Relaxed point defects in CaO2 (I4/mcm)

Each is one defect in a periodic cell, named by the atoms that it adds and removes. Nearby atoms may have rearranged, and its site needn't be the most stable one. Unless it was free, the lattice is the bulk crystal's, which may come from another functional.

One Ca vacancy (Ca23O48, charge -2), loosely relaxed in r2SCAN+rVV10:
71
Lattice="0 9.4531 0 2.3633 2.3633 9.0923 9.4531 4.7265 0" pbc="T T T"
O 2.885 4.166 0.004
O 1.859 5.261 -0.001
O 4.181 6.577 0.008
O 5.285 7.6 0.007
O 4.195 11.287 0.006
Ca 2.243 2.212 1.55
Ca 4.651 4.717 1.516
Ca 7.212 6.938 1.519
Ca 2.251 7.241 1.514
Ca 4.813 9.455 1.513
Ca 9.46 9.452 1.516
Ca 7.215 11.968 1.478
O 4.17 2.866 3.032
O 1.863 4.186 3.039
O 2.887 5.285 3.024
O 5.261 6.558 3.024
O 4.2 7.618 3.024
O 6.577 8.894 3.022
O 7.605 9.988 3.02
O 5.281 11.305 3.016
O 6.511 4.176 3.055
O 7.529 5.261 3.118
O 10.008 6.661 3.143
O 8.904 7.656 3.063
O 1.932 8.907 3.119
O 2.945 9.998 3.078
O 10.008 11.244 3.058
O 8.909 12.249 3.099
Ca 9.464 14.173 4.293
Ca 4.726 4.717 4.536
Ca 2.382 7.086 4.547
Ca 7.08 7.087 4.547
Ca 9.463 9.441 4.542
Ca 4.725 9.459 4.533
Ca 7.088 11.803 4.536
Ca 2.368 2.365 4.644
O 8.915 6.57 6.025
O 9.985 12.329 6.028
O 7.614 13.644 6.031
O 2.908 4.203 6.086
O 1.846 5.261 6.053
O 6.554 5.251 6.065
O 4.211 6.556 6.058
O 5.269 7.618 6.058
O 9.977 7.628 6.089
O 2.913 8.908 6.057
O 7.615 8.921 6.056
O 1.851 9.966 6.059
O 6.561 9.985 6.054
O 4.212 11.281 6.085
O 8.922 11.272 6.062
O 5.27 12.344 6.052
Ca 9.45 14.182 7.469
Ca 4.743 4.725 7.579
Ca 2.362 7.092 7.57
Ca 7.108 7.081 7.58
Ca 4.742 9.443 7.568
Ca 9.447 9.458 7.566
Ca 7.1 11.828 7.575
Ca 2.368 2.356 7.819
O 9.885 6.543 8.971
O 11.271 9.016 9.005
O 2.92 9.885 9.003
O 4.294 12.356 9.012
O 11.27 13.612 9.039
O 7.629 5.248 9.081
O 2.917 5.294 9.062
O 8.877 7.635 9.055
O 5.315 11.272 9.056
O 9.969 11.28 9.089
O 8.947 12.381 9.079

One O vacancy (Ca24O47, charge -2), loosely relaxed in r2SCAN+rVV10:
71
Lattice="0 9.4531 0 2.3633 2.3633 9.0923 9.4531 4.7265 0" pbc="T T T"
O 0.406 1.788 0.003
O 5.105 3.053 0
O 7.661 4.19 0.003
O 6.645 5.289 0.001
O 4.244 6.459 -0.001
O 1.977 9.81 0.001
O 6.322 10.243 0
O 8.887 11.316 0
O 4.035 11.461 0.001
Ca 4.778 9.505 1.449
Ca 2.221 2.306 1.477
Ca 4.696 4.735 1.524
Ca 2.368 7.101 1.494
Ca 7.154 7.133 1.485
Ca 9.361 9.48 1.499
Ca 7.013 11.8 1.464
Ca 9.486 14.202 1.48
O 4.158 2.907 3.046
O 1.799 4.2 3.015
O 6.539 4.216 3.034
O 2.863 5.259 3.02
O 7.612 5.264 3.032
O 5.244 6.567 3.048
O 4.185 7.627 3.039
O 1.822 8.926 3.042
O 2.878 9.991 3.034
O 9.967 11.305 3.041
O 8.897 12.358 3.035
O 9.955 6.551 3.122
O 8.917 7.626 3.095
O 6.55 8.925 3.062
O 7.594 10 3.072
O 5.228 11.309 3.062
Ca 2.346 2.355 4.545
Ca 2.351 7.103 4.537
Ca 7.071 7.09 4.543
Ca 4.712 9.46 4.528
Ca 4.714 4.735 4.552
Ca 9.441 9.462 4.55
Ca 7.068 11.829 4.551
Ca 9.429 14.178 4.561
O 2.869 4.189 5.969
O 1.831 5.265 5.994
O 6.519 5.267 6.049
O 2.883 8.936 6.042
O 7.608 8.926 6.046
O 6.547 9.987 6.048
O 4.186 11.285 6.049
O 8.911 11.29 6.03
O 9.96 12.359 6.025
O 7.588 13.67 6.034
O 4.162 6.56 6.064
O 8.903 6.574 6.07
O 5.226 7.618 6.055
O 9.977 7.622 6.069
O 1.811 9.987 6.059
O 5.237 12.355 6.055
Ca 2.398 2.385 7.617
Ca 4.581 4.666 7.621
Ca 2.275 7.117 7.59
Ca 7.058 7.1 7.568
Ca 4.733 9.463 7.585
Ca 9.514 9.494 7.601
Ca 7.14 11.868 7.636
Ca 9.375 14.162 7.638
O 5.092 6.547 9.089
O 4.079 7.65 9.088
O 7.683 9.879 9.091
O 2.893 9.993 9.09
O 10.549 10.761 9.088
O 5.504 11.057 9.088

One O vacancy (Ca24O47, charge -4), loosely relaxed in r2SCAN+rVV10:
71
Lattice="0 9.4531 0 2.3633 2.3633 9.0923 9.4531 4.7265 0" pbc="T T T"
O 0.157 1.536 0
O 7.593 4.163 0.008
O 1.479 5.234 0.007
O 6.6 5.299 0.005
O 5.734 7.878 0.004
O 8.392 8.47 0.005
O 6.428 10.459 0.018
O 8.855 11.408 0.003
Ca 2.439 7.039 1.433
Ca 7.25 7.152 1.41
Ca 4.923 9.435 1.402
Ca 2.169 2.236 1.465
Ca 4.671 4.814 1.488
Ca 9.347 9.559 1.534
Ca 6.985 11.886 1.499
Ca 9.472 14.112 1.479
O 4.157 2.903 3.047
O 7.63 5.266 3.048
O 1.834 8.924 3.043
O 2.893 9.987 3.037
O 1.802 4.194 3.055
O 6.544 4.233 3.077
O 2.861 5.257 3.059
O 9.964 6.543 3.128
O 5.261 6.574 3.078
O 4.198 7.629 3.057
O 8.942 7.635 3.119
O 6.587 8.922 3.088
O 7.593 10.031 3.117
O 5.241 11.318 3.081
O 9.986 11.324 3.086
O 8.892 12.348 3.084
Ca 2.363 2.358 4.533
Ca 4.716 4.737 4.536
Ca 2.368 7.119 4.52
Ca 7.078 7.089 4.53
Ca 4.724 9.469 4.516
Ca 9.456 9.462 4.583
Ca 7.069 11.832 4.593
Ca 9.431 14.184 4.552
O 2.876 4.183 5.959
O 1.857 5.277 5.981
O 6.514 5.263 6.041
O 4.168 6.559 6.02
O 8.91 6.593 6.031
O 5.227 7.622 6.006
O 7.624 8.936 6.006
O 2.904 8.957 6
O 1.81 9.982 6.012
O 6.557 9.988 6.024
O 4.197 11.279 6.031
O 8.951 11.287 6.019
O 5.244 12.354 6.038
O 9.961 12.392 6.001
O 7.6 13.68 6.029
O 10 7.623 6.054
Ca 2.388 2.298 7.609
Ca 4.554 4.603 7.603
Ca 2.272 7.188 7.57
Ca 7.039 7.18 7.582
Ca 4.806 9.407 7.629
Ca 9.347 14.248 7.626
Ca 9.623 9.51 7.697
Ca 7.298 11.795 7.703
O 6.351 4.357 9.087
O 7.339 5.473 9.083
O 4.606 6.338 9.084
O 6.175 8.444 9.08
O 2.938 10.011 9.087
O 5.555 11.093 9.085
O 4.374 12.112 9.084

One O vacancy (Ca24O47, charge -1, atomic moments summing to 0.9 μB), loosely relaxed in r2SCAN+rVV10:
71
Lattice="0 9.4531 0 2.3633 2.3633 9.0923 9.4531 4.7265 0" pbc="T T T"
O 0.268 2.011 0.001
O 5.174 2.986 0.001
O 7.663 4.219 0.004
O 6.619 5.292 0.004
O 4.203 6.491 0.001
O 5.273 7.553 0.001
O 1.956 9.85 0
O 6.425 10.137 -0.001
O 4.102 11.391 0
Ca 2.247 2.319 1.481
Ca 4.695 4.718 1.517
Ca 2.353 7.089 1.499
Ca 7.102 7.103 1.519
Ca 4.77 9.49 1.474
Ca 9.398 9.456 1.518
Ca 7.064 11.805 1.482
Ca 9.481 14.246 1.481
O 4.166 2.898 3.034
O 1.806 4.193 3.014
O 6.545 4.21 3.025
O 2.868 5.252 3.013
O 7.613 5.263 3.031
O 5.242 6.562 3.038
O 4.186 7.626 3.027
O 1.82 8.926 3.025
O 2.881 9.987 3.021
O 5.239 11.304 3.046
O 9.965 11.294 3.028
O 8.91 12.36 3.021
O 9.961 6.556 3.11
O 8.911 7.619 3.079
O 6.553 8.923 3.06
O 7.603 9.991 3.062
Ca 2.353 2.35 4.545
Ca 4.718 4.728 4.548
Ca 2.353 7.094 4.527
Ca 4.714 9.459 4.534
Ca 9.442 9.454 4.547
Ca 7.075 11.826 4.548
Ca 7.073 7.087 4.56
Ca 9.438 14.174 4.556
O 2.874 4.191 5.981
O 1.825 5.255 6.012
O 2.879 8.925 6.05
O 8.914 11.285 6.035
O 9.968 12.348 6.032
O 7.6 13.663 6.048
O 6.527 5.257 6.062
O 4.168 6.555 6.065
O 8.908 6.568 6.079
O 5.23 7.614 6.063
O 9.977 7.619 6.073
O 7.605 8.922 6.061
O 1.822 9.989 6.07
O 6.549 9.986 6.062
O 4.184 11.286 6.065
O 5.241 12.35 6.066
Ca 2.392 2.428 7.615
Ca 4.607 4.679 7.613
Ca 2.306 7.094 7.564
Ca 7.058 7.082 7.58
Ca 4.717 9.451 7.579
Ca 9.463 9.462 7.578
Ca 7.13 11.851 7.614
Ca 9.425 14.167 7.615
O 5.145 6.527 9.088
O 4.097 7.595 9.086
O 2.896 10.001 9.089
O 10.371 10.883 9.091
O 5.403 11.151 9.09
O 11.279 13.666 9.09

One O vacancy (Ca24O47, charge -3, atomic moments summing to 0.9 μB), loosely relaxed in r2SCAN+rVV10:
71
Lattice="0 9.4531 0 2.3633 2.3633 9.0923 9.4531 4.7265 0" pbc="T T T"
O 7.633 4.19 0.005
O 6.616 5.297 0.004
O 5.626 7.848 0.001
O 8.295 8.425 0.002
O 6.375 10.357 0.007
O 8.868 11.359 0
Ca 4.834 9.489 1.435
Ca 2.181 2.261 1.466
Ca 4.658 4.769 1.503
Ca 2.424 7.065 1.456
Ca 7.202 7.137 1.458
Ca 9.353 9.528 1.515
Ca 7 11.852 1.48
Ca 9.487 14.15 1.477
O 1.794 4.191 3.035
O 2.855 5.252 3.041
O 7.621 5.262 3.04
O 1.832 8.922 3.039
O 2.885 9.99 3.034
O 4.156 2.9 3.052
O 6.538 4.224 3.05
O 9.958 6.544 3.123
O 5.252 6.567 3.067
O 4.191 7.626 3.058
O 8.927 7.628 3.106
O 6.567 8.922 3.07
O 7.591 10.016 3.087
O 5.238 11.314 3.072
O 9.978 11.314 3.064
O 8.895 12.352 3.059
Ca 2.353 2.357 4.538
Ca 4.713 4.737 4.545
Ca 2.358 7.111 4.527
Ca 7.071 7.09 4.541
Ca 4.717 9.463 4.528
Ca 9.443 9.461 4.564
Ca 7.069 11.829 4.568
Ca 9.429 14.18 4.554
O 2.866 4.185 5.963
O 1.839 5.271 5.988
O 6.514 5.263 6.039
O 4.156 6.557 6.046
O 5.219 7.616 6.034
O 2.893 8.95 6.021
O 7.614 8.93 6.024
O 1.808 9.986 6.033
O 6.551 9.988 6.027
O 4.195 11.283 6.044
O 8.928 11.29 6.028
O 9.956 12.379 6.015
O 7.596 13.678 6.028
O 8.901 6.586 6.055
O 9.987 7.622 6.062
O 5.242 12.358 6.05
Ca 2.397 2.334 7.612
Ca 4.543 4.623 7.62
Ca 7.021 7.135 7.583
Ca 2.266 7.162 7.58
Ca 4.791 9.431 7.617
Ca 9.567 9.498 7.64
Ca 9.363 14.217 7.628
Ca 7.201 11.853 7.66
O 2.678 4.004 9.089
O 6.375 4.368 9.089
O 7.412 5.445 9.089
O 4.869 6.414 9.088
O 3.95 7.588 9.091
O 6.351 8.602 9.089
O 2.914 10.001 9.089
O 5.549 11.067 9.088
O 4.38 12.115 9.089

One interstitial Ca atom (Ca25O48, charge +2), relaxed in r2SCAN+rVV10:
73
Lattice="0 9.4531 0 2.3633 2.3633 9.0923 9.4531 4.7265 0" pbc="T T T"
O 6.58 5.222 0
O 7.397 8.826 0.194
O 2.926 9.143 0.186
O 2.203 4.892 0.777
Ca 2.374 2.444 1.48
Ca 4.647 4.722 1.487
Ca 7.035 7.035 1.541
Ca 4.793 9.536 1.527
Ca 7.118 11.876 1.493
Ca 9.501 14.214 1.479
Ca 2.435 7.136 1.6
Ca 9.428 9.413 1.588
O 9.983 6.595 2.935
O 8.96 12.388 2.944
O 4.212 2.923 2.977
O 6.56 4.229 2.975
O 7.636 5.265 2.981
O 5.232 6.554 2.994
O 8.895 7.615 3.001
O 4.231 7.663 3.02
O 6.571 8.947 3.031
O 1.859 8.974 3.019
O 2.915 10.035 3.005
O 7.618 10.015 2.999
O 5.293 11.344 3.005
O 10 11.312 2.993
O 1.828 4.231 3.187
O 2.892 5.275 3.209
Ca 2.349 2.395 4.478
Ca 4.742 4.701 4.513
Ca 7.071 7.087 4.498
Ca 4.739 9.492 4.508
Ca 9.444 9.476 4.524
Ca 7.164 11.876 4.479
Ca 9.47 14.264 4.454
Ca 2.391 7.136 4.556
O 6.691 10.059 5.918
O 4.162 11.413 5.897
O 9.94 12.488 5.907
O 2.898 4.2 6.036
O 1.8 5.196 6.002
O 6.551 5.267 6.033
O 4.215 6.563 6.037
O 8.928 6.572 6.016
O 5.279 7.631 6.029
O 9.982 7.625 6.029
O 7.615 8.9 5.976
O 1.894 10.025 6.036
O 7.665 13.726 5.999
O 2.951 8.978 6.071
O 9.02 11.33 6.111
O 5.334 12.312 6.102
Ca 2.346 2.437 7.503
Ca 4.712 4.683 7.523
Ca 7.131 7.024 7.511
Ca 5.13 10.274 7.496
Ca 11.011 11.488 7.549
Ca 9.553 14.311 7.51
Ca 9.268 9.268 7.552
Ca 7.312 12.061 7.56
Ca 3.968 7.895 7.864
O 5.353 6.454 8.917
O 6.387 8.876 8.947
O 11.274 9.101 8.946
O 3.105 9.842 8.936
O 7.417 9.975 8.917
O 11.485 13.512 8.928
O 7.705 5.255 9.029
O 2.901 5.422 8.979
O 10.064 6.591 9.062
O 4.137 12.425 9.064
O 9.006 12.447 9.072
O 6.626 13.673 9.063

One interstitial O atom (Ca24O49, charge -2), loosely relaxed in r2SCAN+rVV10:
73
Lattice="0 9.4531 0 2.3633 2.3633 9.0923 9.4531 4.7265 0" pbc="T T T"
O 5.291 2.858 0.014
O 7.696 4.139 0.015
O 6.625 5.183 0.044
O 4.222 6.48 0.04
O 8.964 6.486 0.001
O 0.546 7.537 0.013
O 5.256 7.561 0.027
O 2.897 8.835 0.04
O 7.602 8.861 0.032
O 6.552 9.929 0.009
O 8.945 11.198 0.014
O 4.225 11.258 0.02
O 0.553 2.835 0.055
O 2.947 4.175 0.056
O 1.801 5.13 0.082
O 1.89 9.944 0.058
Ca 2.4 2.32 1.533
Ca 4.768 4.674 1.515
Ca 2.357 7.009 1.512
Ca 7.134 7.024 1.497
Ca 4.74 9.387 1.489
Ca 9.459 9.377 1.546
Ca 7.111 11.757 1.505
Ca 9.491 14.125 1.516
O 4.172 7.49 2.938
O 4.256 2.855 2.989
O 6.594 4.166 3.008
O 2.911 5.196 2.994
O 7.661 5.218 3.01
O 5.319 6.537 2.977
O 10.057 6.499 3.024
O 8.982 7.539 2.989
O 1.86 8.834 3.026
O 6.589 8.841 2.97
O 2.919 9.896 3.016
O 7.613 9.931 2.996
O 5.266 11.202 2.975
O 9.96 11.22 3.002
O 8.914 12.292 3.008
O 1.867 4.122 3.051
Ca 4.804 4.848 4.548
Ca 4.714 9.137 4.478
Ca 6.99 11.78 4.548
Ca 9.492 14.148 4.549
Ca 2.587 2.283 4.583
Ca 2.26 6.937 4.566
Ca 7.252 7.12 4.59
Ca 9.378 9.357 4.582
O 4.386 10.585 6.041
O 4.051 3.393 6.071
O 2.564 4.789 6.067
O 6.702 5.443 6.058
O 9.189 6.479 6.062
O 4.228 6.577 6.061
O 10.26 7.529 6.062
O 5.374 7.566 6.06
O 2.792 8.639 6.066
O 7.827 8.733 6.058
O 1.916 9.85 6.066
O 5.874 10.279 6.052
O 10.77 10.28 6.067
O 8.699 11.342 6.056
O 9.759 12.409 6.058
O 5.513 12.751 6.062
O 7.682 13.778 6.058
Ca 7.253 7.122 7.526
Ca 9.371 9.359 7.548
Ca 2.573 2.302 7.558
Ca 4.806 4.852 7.581
Ca 2.261 6.939 7.573
Ca 4.703 9.151 7.622
Ca 6.994 11.779 7.563
Ca 9.492 14.147 7.573

One interstitial O atom (Ca24O49, charge -4), loosely relaxed in r2SCAN+rVV10:
73
Lattice="0 9.4531 0 2.3633 2.3633 9.0923 9.4531 4.7265 0" pbc="T T T"
O 4.25 6.505 0.008
O 0.626 7.532 0.028
O 5.284 7.58 0.014
O 7.621 8.892 0.016
O 8.986 11.228 0.023
O 1.802 5.076 0.145
O 6.578 9.965 0.061
O 1.766 10.127 0.063
O 2.811 9.274 0.645
Ca 2.419 2.345 1.463
Ca 4.858 4.74 1.464
Ca 7.143 7.002 1.488
Ca 9.45 9.449 1.545
Ca 7.13 11.81 1.538
Ca 9.513 14.157 1.478
Ca 2.487 7.183 1.625
Ca 4.751 9.372 1.697
O 4.226 2.956 2.836
O 5.645 6.278 2.819
O 1.818 4.231 2.937
O 5.246 11.324 2.934
O 7.822 5.084 3.015
O 2.894 5.274 2.964
O 9.888 6.65 2.956
O 8.849 7.72 2.988
O 10.056 11.234 3.028
O 8.981 12.273 3.046
O 6.758 4.041 3.053
O 6.559 8.985 3.088
O 7.611 10.059 3.05
O 3.854 7.969 3.202
O 1.637 9.125 3.156
O 2.661 10.198 3.213
Ca 4.751 4.958 4.35
Ca 2.194 2.57 4.44
Ca 7.075 7.098 4.437
Ca 2.344 7.17 4.53
Ca 4.549 9.549 4.602
Ca 9.354 9.475 4.572
Ca 6.957 11.769 4.64
Ca 9.412 14.148 4.592
O 4.048 11.704 5.443
O 5.13 12.664 5.681
O 2.81 4.309 6.027
O 1.721 5.328 6.043
O 5.314 7.506 5.968
O 7.825 8.712 5.963
O 6.636 5.279 6.051
O 9.095 6.422 6.101
O 4.18 6.526 6.105
O 1.888 9.888 6.141
O 8.854 11.266 6.114
O 9.921 12.337 6.117
O 7.619 13.606 6.127
O 10.153 7.467 6.157
O 2.915 8.81 6.182
O 5.95 10.324 6.382
Ca 7.258 7.093 7.437
O 5.093 10.965 7.447
Ca 2.723 11.664 7.438
Ca 4.782 4.686 7.478
Ca 9.433 9.321 7.504
Ca 2.282 6.973 7.588
Ca 9.518 14.144 7.615
Ca 4.751 8.901 7.666
Ca 7.099 11.77 7.712
O 7.693 5.262 9.021
O 5.325 6.525 9.016
O 9.024 7.539 9.036
O 11.31 8.878 8.988
O 2.871 5.258 9.051
O 10.093 6.493 9.063
O 6.632 13.658 9.059

One interstitial O atom (Ca24O49, charge -1, atomic moments summing to 0.9 μB), loosely relaxed in r2SCAN+rVV10:
73
Lattice="0 9.4531 0 2.3633 2.3633 9.0923 9.4531 4.7265 0" pbc="T T T"
O 0.545 2.844 0.036
O 5.287 2.862 0.002
O 7.687 4.148 0.005
O 2.94 4.173 0.036
O 6.616 5.193 0.028
O 4.222 6.49 0.047
O 8.953 6.5 0.003
O 0.548 7.551 0.008
O 5.259 7.567 0.028
O 2.899 8.85 0.011
O 7.599 8.864 0.019
O 6.561 9.941 0.003
O 1.882 9.953 0.032
O 8.943 11.217 0.018
O 4.22 11.263 0.005
O 1.799 5.133 0.088
Ca 2.394 2.328 1.527
Ca 4.763 4.674 1.505
Ca 2.352 7.024 1.527
Ca 7.128 7.028 1.496
Ca 4.734 9.408 1.484
Ca 9.449 9.381 1.549
Ca 7.102 11.77 1.497
Ca 9.487 14.138 1.515
O 4.171 7.5 2.946
O 4.242 2.863 3.004
O 1.854 4.14 3.047
O 6.591 4.17 3.014
O 2.905 5.207 3.016
O 7.657 5.223 3.017
O 5.309 6.537 2.99
O 10.049 6.512 3.03
O 8.976 7.552 3.007
O 1.857 8.856 3.025
O 6.584 8.854 2.968
O 2.918 9.914 3.023
O 7.614 9.937 2.999
O 5.264 11.219 3.009
O 9.959 11.225 3.017
O 8.924 12.306 3.01
Ca 4.722 9.157 4.443
Ca 4.785 4.828 4.518
Ca 7.076 11.785 4.512
Ca 2.497 2.331 4.557
Ca 2.26 6.986 4.557
Ca 7.234 7.122 4.59
Ca 9.387 9.368 4.603
Ca 9.492 14.159 4.55
O 4.223 3.169 6.056
O 2.634 4.489 6.082
O 6.7 5.4 6.057
O 4.182 6.534 6.062
O 9.113 6.481 6.06
O 5.306 7.542 6.057
O 10.179 7.524 6.062
O 2.804 8.697 6.067
O 7.735 8.797 6.058
O 1.909 9.89 6.062
O 10.975 10.172 6.072
O 5.765 10.403 6.057
O 4.34 10.58 6.057
O 8.778 11.288 6.055
O 9.839 12.359 6.058
O 5.605 12.746 6.056
O 7.7 13.749 6.059
Ca 7.237 7.122 7.522
Ca 9.384 9.367 7.532
Ca 2.496 2.335 7.576
Ca 4.774 4.825 7.6
Ca 2.261 6.987 7.591
Ca 7.076 11.784 7.593
Ca 9.497 14.158 7.57
Ca 4.717 9.155 7.674

One interstitial O atom (Ca24O49, charge -3, atomic moments summing to 0.9 μB), loosely relaxed in r2SCAN+rVV10:
73
Lattice="0 9.4531 0 2.3633 2.3633 9.0923 9.4531 4.7265 0" pbc="T T T"
O 4.243 6.512 0.028
O 0.611 7.538 0.019
O 5.278 7.586 0.032
O 7.614 8.895 0.021
O 8.975 11.234 0.022
O 6.58 9.976 0.058
O 1.764 10.114 0.079
O 1.8 5.096 0.166
O 2.816 9.248 0.626
Ca 2.401 2.343 1.468
Ca 4.808 4.736 1.465
Ca 7.122 7.046 1.494
Ca 9.436 9.451 1.55
Ca 7.123 11.832 1.532
Ca 9.494 14.163 1.475
Ca 2.434 7.164 1.571
Ca 4.761 9.442 1.644
O 4.214 2.948 2.843
O 5.509 6.397 2.908
O 5.256 11.337 2.941
O 6.669 4.125 3.027
O 1.806 4.236 2.965
O 7.74 5.17 3.005
O 2.875 5.282 2.974
O 9.92 6.596 2.957
O 8.889 7.674 2.993
O 7.608 10.042 3.045
O 10.012 11.271 3.034
O 8.941 12.315 3.044
O 3.979 7.854 3.127
O 6.565 8.963 3.068
O 1.723 9.035 3.151
O 2.755 10.111 3.201
Ca 2.211 2.516 4.44
Ca 4.704 4.9 4.404
Ca 2.341 7.132 4.541
Ca 7.12 7.103 4.493
Ca 4.624 9.542 4.611
Ca 9.365 9.472 4.582
Ca 6.979 11.801 4.626
Ca 9.428 14.149 4.565
O 4.07 11.691 5.442
O 5.152 12.646 5.706
O 2.819 4.299 6.016
O 1.738 5.325 6.044
O 5.316 7.505 5.956
O 7.83 8.707 5.97
O 6.631 5.28 6.053
O 9.097 6.422 6.082
O 4.181 6.529 6.102
O 10.157 7.467 6.147
O 2.927 8.812 6.136
O 1.899 9.89 6.107
O 8.867 11.27 6.101
O 9.934 12.338 6.094
O 7.631 13.619 6.108
O 5.965 10.317 6.374
O 5.103 10.946 7.441
Ca 2.737 11.659 7.432
Ca 4.783 4.685 7.499
Ca 7.263 7.093 7.454
Ca 9.437 9.32 7.507
Ca 2.279 6.986 7.593
Ca 9.521 14.152 7.6
Ca 4.753 8.89 7.653
Ca 7.104 11.768 7.69
O 7.683 5.267 9.033
O 5.314 6.533 9.036
O 11.3 8.895 9.018
O 2.87 5.265 9.064
O 10.075 6.509 9.075
O 9.007 7.558 9.077
O 6.625 13.66 9.065

One interstitial O atom (Ca24O49, charge -5, atomic moments summing to 0.9 μB), loosely relaxed in r2SCAN+rVV10:
73
Lattice="0 9.4531 0 2.3633 2.3633 9.0923 9.4531 4.7265 0" pbc="T T T"
O 4.199 6.465 0.007
O 5.246 7.527 0.014
O 7.526 8.772 0.009
O 1.815 5.056 0.137
O 0.877 7.754 0.066
O 6.493 9.852 0.091
O 1.835 10.193 0.054
O 2.916 9.389 0.627
Ca 9.544 14.141 1.446
Ca 2.449 2.354 1.473
Ca 4.87 4.732 1.457
Ca 7.163 6.962 1.486
Ca 9.436 9.473 1.513
Ca 7.166 11.775 1.495
Ca 2.487 7.219 1.611
Ca 4.783 9.333 1.72
O 4.242 2.961 2.846
O 5.648 6.278 2.82
O 1.816 4.233 2.941
O 5.252 11.319 2.934
O 6.768 4.033 3.023
O 7.832 5.078 2.996
O 2.891 5.278 2.958
O 9.892 6.652 2.959
O 8.848 7.72 2.99
O 10.058 11.233 3.05
O 6.565 8.983 3.127
O 1.648 9.126 3.147
O 7.611 10.058 3.07
O 8.983 12.27 3.069
O 3.864 7.963 3.243
O 2.668 10.201 3.23
Ca 4.738 4.975 4.349
Ca 2.183 2.571 4.457
Ca 7.073 7.1 4.45
Ca 2.333 7.166 4.541
Ca 9.351 9.477 4.568
Ca 4.551 9.555 4.625
Ca 6.957 11.782 4.628
Ca 9.415 14.152 4.585
O 4.041 11.704 5.445
O 5.12 12.673 5.661
O 2.807 4.317 6.018
O 1.709 5.327 6.038
O 6.624 5.285 6.04
O 5.3 7.522 5.999
O 7.824 8.703 5.957
O 9.084 6.42 6.1
O 4.168 6.534 6.11
O 1.879 9.906 6.112
O 8.839 11.264 6.101
O 9.905 12.334 6.097
O 7.609 13.612 6.108
O 10.144 7.465 6.159
O 2.892 8.815 6.156
O 5.967 10.331 6.373
Ca 7.234 7.103 7.448
O 5.117 10.991 7.427
Ca 4.78 4.699 7.48
Ca 9.42 9.315 7.501
Ca 2.735 11.645 7.479
Ca 2.238 6.99 7.616
Ca 9.533 14.125 7.625
Ca 4.67 8.955 7.699
Ca 7.098 11.771 7.73
O 2.868 5.26 9.048
O 7.736 5.299 9.009
O 5.332 6.489 9.026
O 10.103 6.504 9.049
O 9.028 7.552 9.029
O 11.326 8.865 8.974
O 6.679 13.697 9.044
O 11.13 13.384 9.083

One interstitial O atom (Ca24O49, charge +1, atomic moments summing to 0.9 μB), loosely relaxed in r2SCAN+rVV10:
73
Lattice="0 9.4531 0 2.3633 2.3633 9.0923 9.4531 4.7265 0" pbc="T T T"
O 9.465 7.106 0.715
Ca 2.399 2.36 1.545
Ca 4.735 4.734 1.535
Ca 2.396 7.126 1.523
Ca 7.065 7.111 1.549
Ca 4.732 9.461 1.521
Ca 9.461 9.514 1.539
Ca 7.072 11.799 1.524
Ca 9.464 14.135 1.545
O 4.202 2.901 3.023
O 1.841 4.207 3.01
O 6.567 4.2 3.017
O 2.898 5.268 3.019
O 7.625 5.26 3.008
O 5.26 6.568 3.024
O 4.21 7.632 3.02
O 1.844 8.933 3.027
O 6.566 8.938 3.02
O 2.901 9.989 3.024
O 7.629 9.99 3.024
O 5.254 11.292 3.016
O 9.998 11.303 3.019
O 8.926 12.344 3.017
O 9.983 6.567 3.151
O 8.934 7.628 3.152
Ca 2.365 2.378 4.546
Ca 4.727 4.733 4.526
Ca 2.371 7.096 4.527
Ca 7.096 7.093 4.542
Ca 4.737 9.464 4.523
Ca 9.474 9.464 4.544
Ca 7.096 11.819 4.524
Ca 9.451 14.182 4.544
O 6.571 5.259 6.034
O 5.26 7.635 6.041
O 2.911 8.943 6.04
O 7.62 8.935 6.041
O 1.834 9.974 6.048
O 6.574 9.999 6.045
O 4.21 11.291 6.037
O 8.924 11.305 6.041
O 5.267 12.344 6.035
O 9.986 12.352 6.039
O 7.615 13.647 6.047
O 2.901 4.204 6.077
O 1.849 5.268 6.077
O 4.208 6.574 6.054
O 8.934 6.563 6.068
O 9.988 7.621 6.09
Ca 2.381 2.295 7.527
Ca 4.791 4.717 7.511
Ca 7.098 7.101 7.523
Ca 2.362 7.175 7.516
Ca 4.762 9.488 7.539
Ca 9.406 9.483 7.517
Ca 7.098 11.824 7.549
Ca 9.432 14.16 7.546
O 3.205 5.574 9.014
O 10.99 8.626 9.032
O 7.599 5.243 9.081
O 9.881 6.488 9.072
O 5.343 6.66 9.063
O 8.854 7.539 9.069
O 4.316 7.712 9.063
O 6.595 8.956 9.078
O 2.903 9.984 9.088
O 7.641 10.001 9.087
O 5.248 11.325 9.071
O 10.012 11.278 9.077
O 8.946 12.326 9.073
O 4.184 12.376 9.075
O 6.553 13.65 9.083
O 11.294 13.665 9.086
